Relaxed structures: In0.875Al0.125P/In0.9375Ga0.0625As0.1875P0.8125 on InP(001)

Each layer is strained to the substrate's lattice, and an alloy is one quasirandom cell.

A superlattice of the two layers (Al3As4Ga2In43P44), relaxed in r2SCAN:
96
Lattice="8.3226 0 0 0 8.3226 0 0 0 35.0126" pbc="T T T"
In 0.007 8.318 0.624
In 4.155 0.001 0.67
Al 4.166 4.155 0.705
In 8.315 4.161 0.691
P 2.068 0.009 2.124
P 6.254 0.001 2.103
P 2.179 4.149 2.057
P 6.14 4.157 2.057
In 6.227 6.23 3.547
In 2.095 2.095 3.597
In 6.229 2.09 3.56
In 2.095 6.225 3.552
P 8.302 2.086 5.05
P 4.164 6.245 5.03
P 8.319 6.233 5.004
P 4.183 2.077 5.073
In 4.186 4.182 6.514
In 8.297 4.181 6.507
In 4.184 8.302 6.522
In 8.297 8.3 6.515
P 2.077 4.162 7.933
P 2.087 0 7.956
P 6.245 4.267 8.03
P 6.231 8.218 8.052
In 2.098 2.093 9.406
In 6.228 2.093 9.406
In 2.095 6.23 9.405
Al 6.229 6.229 9.406
P 8.219 6.257 10.74
P 0.002 2.065 10.838
P 4.266 6.146 10.806
P 4.163 2.177 10.902
Al 4.179 4.183 12.206
In 8.307 4.187 12.227
In 4.183 8.3 12.234
In 8.299 8.297 12.286
P 2.193 4.189 13.556
P 6.13 4.168 13.583
P 2.106 8.305 13.706
P 6.215 8.32 13.755
In 2.129 2.133 15.095
In 6.195 2.143 15.132
In 2.132 6.197 15.139
In 6.192 6.183 15.143
P 0.007 2.116 16.52
P 8.321 6.21 16.537
P 4.155 2.203 16.668
P 4.163 6.126 16.687
In 4.196 0.007 18.011
In 8.285 0.005 17.955
In 0.01 4.159 18.037
Ga 4.157 4.16 18.062
P 2.18 4.162 19.431
P 6.147 4.161 19.404
As 2.064 0 19.499
P 6.255 0.002 19.49
In 6.223 2.108 20.927
In 6.227 6.216 20.928
In 2.101 2.137 20.985
In 2.097 6.186 20.989
P 8.306 2.108 22.407
P 8.305 6.217 22.424
P 4.181 2.096 22.451
P 4.181 6.229 22.452
In 4.204 0.001 23.9
In 8.282 0.011 23.876
In 4.171 4.162 23.943
In 8.314 4.152 23.921
As 2.082 0.012 25.422
P 6.243 0.013 25.423
P 2.071 4.152 25.397
P 6.252 4.154 25.402
In 6.23 2.104 26.907
In 2.055 6.189 26.916
In 6.265 6.226 26.868
In 2.093 2.138 26.955
P 8.307 2.08 28.383
P 4.178 2.191 28.445
As 4.177 6.133 28.449
P 8.305 6.238 28.383
In 4.2 0.043 29.842
Ga 4.174 4.112 29.871
In 8.309 4.157 29.851
In 8.28 8.321 29.854
P 2.181 4.147 31.212
P 6.14 4.149 31.238
As 2.093 0.002 31.364
P 6.225 0.003 31.367
In 6.203 2.121 32.789
In 2.12 2.167 32.816
In 2.132 6.146 32.8
In 6.192 6.194 32.776
P 8.317 2.11 34.211
P 8.319 6.206 34.195
P 4.168 2.198 34.342
P 4.167 6.12 34.346
